Relaxed surfaces of LuC3Al4N (P3m1)

Miller indices refer to the conventional cell with roughly a = 3.3 Å, c = 10.9 Å. A slab's termination, or an adsorbate's site, needn't be the most stable one. Unless it was free, the lattice is the bulk crystal's, which may come from another functional.

A (0001) slab (4 Al, 3 C, 1 Lu and 1 N atoms), relaxed in r2SCAN with the first 2 atoms held:
9
Lattice="3.3424 0 0 -1.6712 2.8946 0 0 0 24.212" pbc="T T F"
Al 0 1.93 12.065
C 1.671 0.965 12.759
N 1.671 0.965 7.777
Al 0 1.93 7.914
Al 1.671 0.965 9.801
C 0 1.93 10.105
Lu 0 0 14.213
C 0 1.93 16.024
Al 1.671 0.965 16.482

A (11-20) slab (28 Al, 21 C, 7 Lu and 7 N atoms), relaxed in r2SCAN:
63
Lattice="5.7893 0 0 0 10.8897 0 0 0 25.2673" pbc="T T F"
Lu 0.021 0.049 7.606
C 1.942 6.515 7.561
C 1.853 1.461 7.708
Al 3.858 6.937 7.68
Al 1.957 8.443 7.712
C 3.85 9.005 7.656
Al 2.086 4.618 7.824
Al 3.572 2.31 7.932
N 3.806 4.077 7.893
Lu 2.903 10.77 9.143
C 4.832 1.405 9.241
C 0.947 9.381 9.19
Al 0.966 2.255 9.3
Al 0.982 6.413 9.283
C 4.866 6.576 9.295
Al 4.899 8.586 9.296
N 0.95 4.205 9.389
Al 4.784 4.591 9.358
Al 1.939 8.592 10.896
C 1.919 1.455 10.968
Al 3.822 2.192 10.982
N 3.873 4.094 11.027
Al 1.97 4.572 11.044
C 1.949 6.59 10.96
Al 3.88 6.767 10.962
C 3.878 9.228 10.952
Lu 0.01 10.875 10.954
C 4.828 1.417 12.634
Al 0.976 2.197 12.634
N 0.975 4.101 12.634
Al 4.85 4.591 12.634
C 4.845 6.593 12.634
Al 0.982 6.794 12.634
Al 4.824 8.613 12.634
C 0.978 9.223 12.634
Lu 2.89 10.831 12.634
N 3.873 4.094 14.241
Al 1.97 4.572 14.223
C 1.919 1.455 14.299
Al 3.822 2.192 14.285
C 1.949 6.59 14.307
Al 3.88 6.767 14.305
C 3.878 9.228 14.316
Lu 0.01 10.875 14.313
Al 1.939 8.592 14.371
N 0.95 4.205 15.879
Al 4.784 4.591 15.909
C 4.832 1.405 16.026
Al 0.966 2.255 15.967
Al 0.982 6.413 15.984
C 4.866 6.576 15.973
Al 4.899 8.586 15.972
C 0.947 9.381 16.077
Lu 2.903 10.77 16.125
Al 3.572 2.31 17.336
N 3.806 4.077 17.374
Al 2.086 4.618 17.444
C 1.853 1.461 17.56
Al 3.858 6.937 17.587
Al 1.957 8.443 17.556
C 3.85 9.005 17.611
Lu 0.021 0.049 17.661
C 1.942 6.515 17.706

A (01-11) slab (16 Al, 12 C, 4 Lu and 4 N atoms), relaxed in r2SCAN with the first 14 atoms held:
36
Lattice="3.3424 0 0 -1.6712 11.2678 0 0 0 26.1996" pbc="T T F"
C 1.671 10.206 11.172
Al 0 5.388 11.454
Lu 1.671 0.708 11.7
Al 1.671 7.638 11.854
C 0 2.43 12.24
N 1.671 5.239 12.492
Al 1.671 3.386 12.985
Al 1.671 10.031 13.215
C 1.671 8.077 13.735
C 0 10.95 13.969
Al 1.671 6.131 14.252
Lu 0 1.452 14.497
Al 0 8.382 14.652
C 1.671 3.173 15.038
Al 1.671 8.482 7.737
C 1.671 6.572 8.129
C 0 9.358 8.336
Lu 0 -0.001 8.857
Al 1.671 4.832 8.891
Al 0 7.004 8.997
C 1.671 1.559 9.474
N 0 4.442 9.758
Al 0 2.565 10.144
Al 0 9.291 10.433
C 0 7.335 10.938
N 0 5.982 15.215
Al 0 4.132 15.75
Al 0 10.831 15.94
C 0 8.9 16.593
C 0 0.306 16.795
Al 0 6.927 17.045
Al 1.671 9.537 17.272
Lu 1.671 2.11 17.357
C 0 3.76 17.83
N 1.671 6.557 17.782
Al 1.671 4.811 18.165

A (01-12) slab (20 Al, 15 C, 5 Lu and 5 N atoms), relaxed in r2SCAN with the first 14 atoms held:
45
Lattice="3.3424 0 0 0 12.3329 0 0 0 27.8987" pbc="T T F"
C 1.671 8.964 11.787
Al 1.671 4.226 12.12
Al 0 9.47 12.611
Al 1.671 7.187 12.732
Al 0 12.109 13.393
N 0 7.278 13.776
C 1.671 0.842 13.92
Lu 0 2.685 14.032
C 1.671 4.485 14.168
C 0 10.323 14.343
Al 0 5.585 14.676
Al 1.671 10.829 15.167
Al 0 8.546 15.288
Al 1.671 1.135 15.949
Al 1.671 3.762 8.222
Al 0 9.43 8.483
N 0 4.43 8.725
C 1.671 10.58 8.686
Lu 0 12.297 8.845
C 1.671 1.919 9.006
C 0 7.674 9.198
Al 0 2.764 9.77
Al 0 5.896 9.998
Al 1.671 7.959 10.097
Al 1.671 10.717 10.779
N 1.671 5.924 11.131
C 0 11.84 11.263
Lu 1.671 1.266 11.577
C 0 3.077 11.681
N 1.671 8.568 16.221
C 0 2.312 16.324
Lu 1.671 4.045 16.551
C 0 5.835 16.739
C 1.671 11.705 16.94
Al 1.671 6.903 17.19
Al 1.671 9.839 17.68
Al 0 11.841 18.086
Al 0 2.509 18.326
N 0 9.851 18.558
C 1.671 3.541 18.959
Lu 0 5.309 19.183
C 1.671 7.16 19.254
Al 0 8.209 19.362
C 0 0.876 19.492
Al 1.671 1.59 19.957
